Relaxed surfaces of FeMnF5 (P21/c)

Miller indices refer to the conventional cell with roughly a = 5.3 Å, b = 19.7 Å, c = 7.5 Å, beta = 110.2°. A slab's termination, or an adsorbate's site, needn't be the most stable one. Unless it was free, the lattice is the bulk crystal's, which may come from another functional.

A (001) slab (80 F, 16 Fe and 16 Mn atoms), relaxed in r2SCAN+U with the first 62 atoms held:
112
Lattice="5.3049 0 0 0 19.631 0 0 0 30.2729" pbc="T T F"
Fe 3.69 14.653 11.36
F 4.29 0.477 11.48
F 4.14 5.935 11.564
F 5.194 15.75 11.681
F 5.044 10.293 11.765
Fe 0.339 4.838 11.885
F 4.656 13.17 12.014
F 1.837 3.582 12.175
Mn 1.05 12.136 12.368
Mn 1.336 16.995 12.39
F 1.396 6.324 12.591
F 3.012 8.351 12.637
F 2.612 10.982 12.858
F 2.887 18.195 12.874
F 2.821 15.253 13.015
F 2.614 1.307 13.276
Fe 4.029 0 13.379
Fe 4.029 9.816 13.379
F 0.139 18.325 13.482
F 5.237 4.378 13.744
F 5.171 1.436 13.885
F 0.141 8.649 13.901
F 5.046 11.28 14.122
F 1.358 13.307 14.168
Mn 1.417 2.636 14.369
Mn 1.703 7.496 14.391
F 0.916 16.049 14.584
F 3.402 6.461 14.745
Fe 2.414 14.793 14.874
F 3.014 9.338 14.994
F 2.864 3.881 15.078
F 3.918 13.696 15.195
F 3.768 19.154 15.279
Fe 4.368 4.978 15.399
F 3.38 16.276 15.528
F 0.561 6.233 15.688
Mn 0.06 12.452 15.904
Mn 5.079 17.311 15.882
F 0.12 3.492 16.105
F 1.736 1.464 16.151
F 1.611 11.252 16.388
F 1.337 18.465 16.372
F 1.545 14.194 16.529
F 1.338 8.509 16.79
Fe 2.753 0 16.893
Fe 2.753 9.816 16.893
F 4.168 11.122 16.996
F 3.962 5.437 17.258
F 4.17 1.166 17.415
F 3.895 8.379 17.399
F 3.77 18.167 17.636
F 0.082 16.14 17.682
Mn 0.427 2.32 17.905
Mn 0.141 7.179 17.883
F 4.945 13.398 18.098
F 2.126 3.355 18.259
Fe 1.138 14.653 18.388
F 1.738 0.477 18.508
F 1.588 5.935 18.592
F 2.642 15.75 18.709
F 2.492 10.293 18.793
Fe 3.092 4.838 18.913
F 3.714 13.322 7.28
F 3.469 15.996 7.816
Fe 4.843 14.718 7.906
F 1.019 13.488 7.971
F 0.765 16.106 8.125
F 1.047 19.03 8.271
Mn 2.56 12.494 8.868
Mn 2.198 17.392 8.906
F 3.954 10.962 9.077
F 4.137 1.489 9.238
F 3.871 18.417 9.354
F 4.259 14.063 9.614
Fe 5.28 0.049 9.705
F 1.206 11.111 9.685
F 3.877 8.388 9.918
Fe 5.162 9.747 9.91
F 1.189 8.443 10.041
F 1.365 1.234 10.333
F 1.321 5.464 10.32
F 2.571 16.039 10.629
F 0.972 18.162 10.643
Mn 2.555 7.062 10.898
Mn 3.009 2.181 10.956
F 2.214 13.29 10.975
F 4.601 3.386 11.254
F 2.181 13.201 19.018
F 4.568 3.474 19.298
Mn 3.773 11.996 19.317
Mn 4.227 16.877 19.375
F 4.212 6.223 19.644
F 0.506 8.346 19.63
F 0.113 11.049 19.94
F 0.156 15.28 19.953
F 0.288 18.258 20.231
F 2.905 18.203 20.355
Fe 1.619 19.563 20.363
F 0.271 1.295 20.588
Fe 1.502 9.865 20.568
F 2.523 4.247 20.659
F 2.911 8.602 20.919
F 2.645 11.305 21.035
F 2.828 1.146 21.196
Mn 4.222 2.678 21.405
Mn 4.584 7.576 21.367
F 0.43 9.214 22.002
F 0.713 6.29 22.148
F 0.458 3.672 22.301
Fe 1.939 4.902 22.366
F 3.313 6.18 22.456
F 3.068 3.506 22.993

A (010) slab (40 F, 8 Fe and 8 Mn atoms), relaxed in r2SCAN+U with the first 30 atoms held:
56
Lattice="5.3049 0 0 -2.5517 7.0279 0 0 0 34.2274" pbc="T T F"
Mn -0.226 6.017 12.096
Mn 1.336 2.525 12.413
F -1.925 5.662 13.131
F 2.633 0.788 13.268
F 0.916 4.719 13.359
F -0.111 1.816 13.657
F 2.821 3.149 14.154
Fe 2.414 5.009 14.614
Fe 3.69 1.495 14.754
F 1.545 6.663 15.214
F -1.387 5.33 15.711
F 2.192 1.205 16.01
F 1.358 4.302 16.1
F -0.649 2.149 16.237
Mn 0.06 6.039 16.956
Mn 1.05 2.503 17.272
F -0.259 4.256 18.127
F 1.611 6.522 18.156
F 1.415 0.103 18.285
F 2.612 2.992 18.425
F -0.261 1.899 19.115
Fe 0 0 19.592
Fe -1.276 3.514 19.592
F 3.014 5.129 20.069
F 0.141 4.036 20.758
F 1.338 6.925 20.898
F 1.142 0.505 21.028
F 3.012 2.772 21.056
Mn 1.703 4.525 21.912
Mn 2.693 0.989 22.228
F 2.289 6.341 8.07
F -0.62 4.014 8.254
F 1.987 0.066 8.736
Mn 0.745 5.309 8.825
F 2.147 3.706 9.078
F 4.58 1.645 9.41
Fe 0.324 0.063 9.611
Fe 3.841 3.377 9.839
F -1.482 5.371 10.381
F 1.365 6.309 10.613
F 0.178 3.652 11.005
F 1.098 0.726 11.243
F 3.052 2.834 11.453
F 3.422 4.861 22.843
F 1.452 2.729 23.051
F 0.55 5.722 23.29
F 4.281 1.318 23.711
F 1.406 0.361 23.92
Fe -1.096 5.416 24.45
Fe 0.683 2.089 24.701
F -0.34 3.691 24.881
F 2.516 5.707 25.232
Mn 3.664 0.321 25.505
F 2.354 2.056 25.565
F -0.258 6.041 26.053
F -0.105 1.358 26.247

A (011) slab (80 F, 16 Fe and 16 Mn atoms), relaxed in r2SCAN+U with the first 44 atoms held:
112
Lattice="5.3049 0 0 -2.5517 20.8511 0 0 0 27.3214" pbc="T T F"
F 1.358 13.978 11.641
F 4.14 6.16 11.674
Fe 2.414 15.616 11.805
F 3.012 8.797 11.87
F -1.925 17.232 11.921
Mn -0.226 18.326 11.905
F 1.337 19.577 11.977
Fe 0 0 12.076
Fe -1.276 10.426 12.076
F 1.417 1.274 12.174
Mn 2.979 2.525 12.246
F 4.678 3.619 12.23
Fe 0.339 5.235 12.346
F -0.259 12.054 12.281
F 1.396 6.873 12.51
F -1.387 14.691 12.477
F 1.837 4.151 13.042
F 0.141 9.503 12.96
F -1.535 19.723 13.268
F 4.29 0.994 13.435
Mn 0.06 13.759 13.564
F 1.545 15.609 13.565
Mn 1.703 8.582 13.81
F 3.014 10.52 13.757
F 0.082 17.83 13.995
F -0.067 5.429 14.252
F 1.611 12.792 14.424
F 3.402 7.727 14.492
F 2.614 2.38 14.847
F -1.136 12.875 15.041
F 2.642 17.81 15.093
Fe 1.138 16.669 15.161
F -0.36 15.389 15.311
Mn -1.216 19.22 15.341
Fe 4.029 1.184 15.384
F -0.134 2.707 15.376
Mn 1.417 4 15.427
Fe 2.753 11.61 15.384
F 0.335 20.513 15.392
F 0.561 7.831 15.457
Fe 4.368 6.551 15.607
F 2.864 5.41 15.675
F 1.338 10.345 15.727
F -2.412 20.84 15.921
F 0.052 8.245 7.178
F 2.624 15.587 7.48
F 2.937 3.07 7.714
F 0.893 5.226 7.733
F -1.179 10.801 7.693
F -0.099 15.588 8.22
F -0.004 0.132 8.255
Mn -0.363 6.641 8.383
F 2.845 18.31 8.398
F 2.598 0.187 8.477
Fe -0.177 9.585 8.522
Fe -1.596 14.443 8.552
F 1.393 10.592 8.702
Mn 1.44 16.817 8.716
Mn 4.038 1.687 8.811
F 2.286 13.276 8.81
Fe -1.262 19.731 8.77
Fe 1.867 4.099 8.899
F 0.365 2.923 8.963
F 3.263 5.552 9.029
F 0.102 18.405 9.023
F 3.754 8.205 9.193
F -0.455 13.259 9.437
F 0.943 7.745 9.591
F 3.014 15.603 9.955
Mn 1.126 12.15 10.15
F 2.794 2.98 10.211
F -0.379 10.318 10.376
F 1.162 5.135 10.522
Mn 2.597 7.15 10.64
F -1.481 19.824 10.689
F 4.315 1.055 10.837
F 0.944 16.753 11.015
F 2.591 11.406 11.298
F 2.044 15.47 16.304
F 3.951 10.546 16.419
F 0.336 17.831 16.547
Mn -1.544 14.471 16.733
F 0.154 5.392 16.76
F 2.476 12.726 17.041
F 3.877 7.637 17.108
F 3.693 1.385 17.287
Mn 0.159 9.515 17.346
F 1.764 3.441 17.481
F -1.588 19.174 17.717
F 0.048 13.803 17.753
F -1.305 16.386 17.887
F 1.622 8.474 18.288
Mn 4.973 0.018 18.382
Fe -0.233 18.016 18.442
F 0.887 11.157 18.542
F 1.375 0.982 18.678
Fe 1.346 12.922 18.74
F 1.044 19.353 18.724
F 4.169 3.613 18.814
Mn 0.511 4.805 18.845
Fe 2.714 2.386 18.873
Fe 3.18 7.553 18.893
F 2.824 14.256 18.934
F 4.173 9.123 19.12
F 0.993 16.718 19.194
F 2.038 6.114 19.279
F -0.702 6.419 19.424
Mn 2.835 16.158 19.572
F 3.852 1.113 19.756
F 1.62 3.401 20.016
F -1.337 17.75 20.033
F 0.877 13.359 20.413

A (021) slab (80 F, 16 Fe and 16 Mn atoms), relaxed in r2SCAN+U with the first 47 atoms held:
112
Lattice="5.3049 0 0 0.2014 24.1442 0 0 0 27.5766" pbc="T T F"
Mn 2.693 6.413 11.553
F 2.619 23.56 11.646
F 5.046 11.649 11.822
F 5.387 17.673 11.888
F 1.208 4.633 12.06
Fe 4.029 10.026 12.071
F 1.545 15.419 12.083
Fe 1.477 22.099 12.071
F 2.671 2.38 12.255
F 3.012 8.404 12.321
F 0.335 20.637 12.496
Mn 5.365 13.64 12.589
Mn 4.089 19.379 12.802
F 4.14 5.814 12.854
F 2.642 17.955 12.95
F 2.893 21.096 12.916
F 0.141 9.382 13.175
Fe 1.138 16.876 13.328
F 4.288 0.759 13.473
F 1.396 6.729 13.463
F 3.014 10.578 13.662
F 1.611 12.945 13.682
Fe 0.339 5.109 13.754
F 4.945 15.686 13.823
F 1.216 22.816 13.894
F 4.678 3.523 14.086
Mn 1.703 8.729 14.244
F 4.168 13.194 14.252
F 0.269 18.326 14.323
Mn 2.979 2.475 14.4
F 1.417 1.252 14.674
F 1.837 4.257 14.721
F 2.104 16.051 14.722
Fe 0 0 14.929
Fe 2.753 12.072 14.929
F 3.402 8.094 15.135
F 3.669 19.887 15.137
F 4.09 22.892 15.183
F 5.237 5.818 15.534
Mn 2.527 21.669 15.457
F 1.338 10.95 15.605
Mn 3.803 15.415 15.613
F 0.828 20.622 15.771
F 4.29 1.328 15.964
F 0.561 8.458 16.034
Fe 5.167 19.035 16.103
F 3.895 11.199 16.176
F 3.787 0.806 6.361
F 1.825 21.153 7.85
F 3.582 3.099 7.939
F 0.172 6.369 7.907
Fe 3.209 1.195 7.987
F 3.994 8.7 8.11
F 1.95 24.125 8.127
F 3.955 18.756 8.237
F 1.177 9.622 8.63
Mn 4.354 4.881 8.78
Mn 0.674 22.614 8.82
F 4.323 21.433 8.911
F 4.48 0.213 9.029
Fe 0.068 7.975 8.995
Fe 2.897 20.116 9.041
F 0.731 3.887 9.327
F 1.435 18.883 9.368
F 0.99 15.971 9.568
Mn 5.078 17.777 9.707
F 3.598 16.26 9.761
F 2.58 1.719 9.868
F 4.138 6.717 10.02
Mn 1.014 11.08 9.981
F 1.393 7.271 10.228
F 1.472 13.279 10.166
F 1.885 21.409 10.295
F 3.096 4.426 10.399
Fe 2.376 15.003 10.371
F 4.985 9.438 10.536
F 3.796 19.35 10.675
Fe 1.643 3.145 10.805
F 2.673 10.85 11.013
F 0.114 2.113 11.206
F 5.4 23.109 11.165
Mn 3.967 0.674 11.333
F 3.842 14.162 11.307
F 2.524 13.556 16.255
F 4.072 17.357 16.378
F 1.241 23.406 16.367
Fe 4.341 7.298 16.667
F 5.235 14.655 16.83
F 1.331 18.052 16.755
Mn 1.316 4.792 17.002
F 2.845 6.182 17.005
F 2.695 3.185 17.079
Mn 0.122 10.35 17.132
F 2.758 21.617 17.519
F 5.233 3.419 17.75
F 2.553 15.659 17.665
Fe 4.027 1.934 17.782
F 4.159 8.855 17.803
Fe 1.376 14.03 17.829
F 4.443 19.392 17.826
F 0.175 6.346 17.88
F 0.882 12.158 17.921
Mn 2.817 17.8 18.067
F 2.684 0.795 18.383
Mn 1.485 23.26 18.505
F 5.311 0.821 18.554
F 5.156 22.042 18.66
F 2.364 19.361 19.164
Fe 3.688 20.909 19.214
F 1.141 14.365 19.548
F 2.59 22.302 19.929
F 4.52 20.173 20.602
